Relaxed structures from a DFT study of AlHF2 adsorbed on Ru(0001)

They can include metastable forms and reference structures, such as a clean host or a free molecule. Learned potentials proposed many of the starting structures, and made any amorphous part.

A slab (AlF2HRu64), relaxed in rev-vdW-DF2 with the first 32 atoms held:
68
Lattice="10.8425 0 0 -5.4212 9.3898 0 0 0 22.5" pbc="T T F"
Ru 0 1.565 6
Ru 2.711 1.565 6
Ru 5.421 1.565 6
Ru 8.132 1.565 6
Ru -1.355 3.912 6
Ru 1.355 3.912 6
Ru 4.066 3.912 6
Ru 6.777 3.912 6
Ru -2.711 6.26 6
Ru 0 6.26 6
Ru 2.711 6.26 6
Ru 5.421 6.26 6
Ru -4.066 8.607 6
Ru -1.355 8.607 6
Ru 1.355 8.607 6
Ru 4.066 8.607 6
Ru 1.355 0.783 8.138
Ru 4.066 0.783 8.138
Ru 6.777 0.783 8.138
Ru 9.487 0.783 8.138
Ru 0 3.13 8.138
Ru 2.711 3.13 8.138
Ru 5.421 3.13 8.138
Ru 8.132 3.13 8.138
Ru -1.355 5.477 8.138
Ru 1.355 5.477 8.138
Ru 4.066 5.477 8.138
Ru 6.777 5.477 8.138
Ru -2.711 7.825 8.138
Ru 0 7.825 8.138
Ru 2.711 7.825 8.138
Ru 5.421 7.825 8.138
Ru 2.72 6.263 10.248
Ru 0.007 1.557 10.265
Ru 2.716 1.56 10.276
Ru 5.429 1.558 10.276
Ru 8.142 1.566 10.281
Ru -1.348 3.911 10.266
Ru 1.362 3.91 10.268
Ru 4.077 3.906 10.253
Ru 6.784 3.905 10.282
Ru 5.423 6.247 10.268
Ru -2.703 6.258 10.273
Ru 0.002 6.254 10.273
Ru -4.055 8.604 10.259
Ru -1.348 8.602 10.28
Ru 1.359 8.607 10.274
Ru 4.06 8.607 10.256
Ru 1.375 0.796 12.331
Ru 4.066 0.781 12.335
Ru 6.783 0.783 12.334
Ru 9.479 0.796 12.329
Ru 0.002 3.128 12.33
Ru 2.721 3.143 12.329
Ru 5.417 3.117 12.331
Ru 8.147 3.12 12.33
Ru 4.022 5.447 12.338
Ru -1.339 5.478 12.329
Ru 1.37 5.481 12.332
Ru -2.674 7.842 12.328
Ru 0.004 7.818 12.331
Ru 2.701 7.818 12.332
Ru 6.806 5.455 12.359
Ru 5.431 7.874 12.386
H 5.665 8.21 14.02
Al 5.105 6.435 14.469
F 6.633 5.61 14.642
F 4.338 6.653 15.924

A slab (AlF2HRu64), relaxed in rev-vdW-DF2 with the first 32 atoms held:
68
Lattice="10.8425 0 0 -5.4212 9.3898 0 0 0 22.5" pbc="T T F"
Ru 0 1.565 6
Ru 2.711 1.565 6
Ru 5.421 1.565 6
Ru 8.132 1.565 6
Ru -1.355 3.912 6
Ru 1.355 3.912 6
Ru 4.066 3.912 6
Ru 6.777 3.912 6
Ru -2.711 6.26 6
Ru 0 6.26 6
Ru 2.711 6.26 6
Ru 5.421 6.26 6
Ru -4.066 8.607 6
Ru -1.355 8.607 6
Ru 1.355 8.607 6
Ru 4.066 8.607 6
Ru 1.355 0.783 8.138
Ru 4.066 0.783 8.138
Ru 6.777 0.783 8.138
Ru 9.487 0.783 8.138
Ru 0 3.13 8.138
Ru 2.711 3.13 8.138
Ru 5.421 3.13 8.138
Ru 8.132 3.13 8.138
Ru -1.355 5.477 8.138
Ru 1.355 5.477 8.138
Ru 4.066 5.477 8.138
Ru 6.777 5.477 8.138
Ru -2.711 7.825 8.138
Ru 0 7.825 8.138
Ru 2.711 7.825 8.138
Ru 5.421 7.825 8.138
Ru 2.719 6.253 10.243
Ru 0.014 1.567 10.273
Ru 2.714 1.558 10.282
Ru 5.421 1.57 10.251
Ru 8.144 1.565 10.27
Ru -1.351 3.909 10.275
Ru 1.359 3.907 10.275
Ru 4.077 3.908 10.278
Ru 6.786 3.905 10.269
Ru -2.704 6.261 10.269
Ru 0.009 6.26 10.274
Ru 5.427 6.262 10.27
Ru -4.058 8.604 10.27
Ru -1.346 8.606 10.267
Ru 1.363 8.593 10.254
Ru 4.07 8.608 10.27
Ru 1.374 0.779 12.329
Ru 4.051 0.78 12.329
Ru 0.014 3.148 12.33
Ru 2.716 3.129 12.331
Ru 5.411 3.146 12.33
Ru 8.141 3.166 12.327
Ru -1.353 5.482 12.33
Ru 1.359 5.484 12.331
Ru 4.066 5.493 12.326
Ru 6.778 5.478 12.329
Ru -2.707 7.829 12.334
Ru -0.001 7.813 12.338
Ru 2.718 7.793 12.335
Ru 5.429 7.812 12.333
Ru 6.748 0.808 12.385
Ru 9.52 0.789 12.356
H 6.585 1.216 14.011
Al 2.408 9.219 14.48
F 9.304 0.74 14.657
F 1.818 8.65 15.922

A slab (AlF2HRu64), relaxed in rev-vdW-DF2 with the first 32 atoms held:
68
Lattice="10.8425 0 0 -5.4212 9.3898 0 0 0 22.5" pbc="T T F"
Ru 0 1.565 6
Ru 2.711 1.565 6
Ru 5.421 1.565 6
Ru 8.132 1.565 6
Ru -1.355 3.912 6
Ru 1.355 3.912 6
Ru 4.066 3.912 6
Ru 6.777 3.912 6
Ru -2.711 6.26 6
Ru 0 6.26 6
Ru 2.711 6.26 6
Ru 5.421 6.26 6
Ru -4.066 8.607 6
Ru -1.355 8.607 6
Ru 1.355 8.607 6
Ru 4.066 8.607 6
Ru 1.355 0.783 8.138
Ru 4.066 0.783 8.138
Ru 6.777 0.783 8.138
Ru 9.487 0.783 8.138
Ru 0 3.13 8.138
Ru 2.711 3.13 8.138
Ru 5.421 3.13 8.138
Ru 8.132 3.13 8.138
Ru -1.355 5.477 8.138
Ru 1.355 5.477 8.138
Ru 4.066 5.477 8.138
Ru 6.777 5.477 8.138
Ru -2.711 7.825 8.138
Ru 0 7.825 8.138
Ru 2.711 7.825 8.138
Ru 5.421 7.825 8.138
Ru 1.365 3.909 10.243
Ru 0.002 1.56 10.27
Ru 2.712 1.559 10.271
Ru 5.433 1.56 10.269
Ru 8.138 1.555 10.27
Ru -1.339 3.912 10.255
Ru 4.075 3.905 10.278
Ru 6.772 3.91 10.252
Ru -2.704 6.252 10.267
Ru 0.005 6.253 10.274
Ru 2.717 6.258 10.275
Ru 5.429 6.26 10.282
Ru -4.059 8.601 10.27
Ru -1.353 8.601 10.269
Ru 1.361 8.605 10.275
Ru 4.071 8.594 10.273
Ru 1.371 0.783 12.333
Ru 4.066 0.781 12.329
Ru 6.75 0.756 12.328
Ru 0.031 3.139 12.335
Ru 2.697 3.122 12.326
Ru 5.402 3.13 12.33
Ru -1.346 5.484 12.338
Ru 1.351 5.471 12.332
Ru 4.069 5.473 12.331
Ru 6.772 5.491 12.329
Ru -2.712 7.819 12.334
Ru -0.003 7.821 12.33
Ru 2.701 7.803 12.33
Ru 5.434 7.811 12.329
Ru 9.498 0.751 12.355
Ru 8.096 3.141 12.386
H 7.663 3.072 14.013
Al -1.356 2.69 14.481
F 9.433 0.957 14.655
F -1.157 3.474 15.929
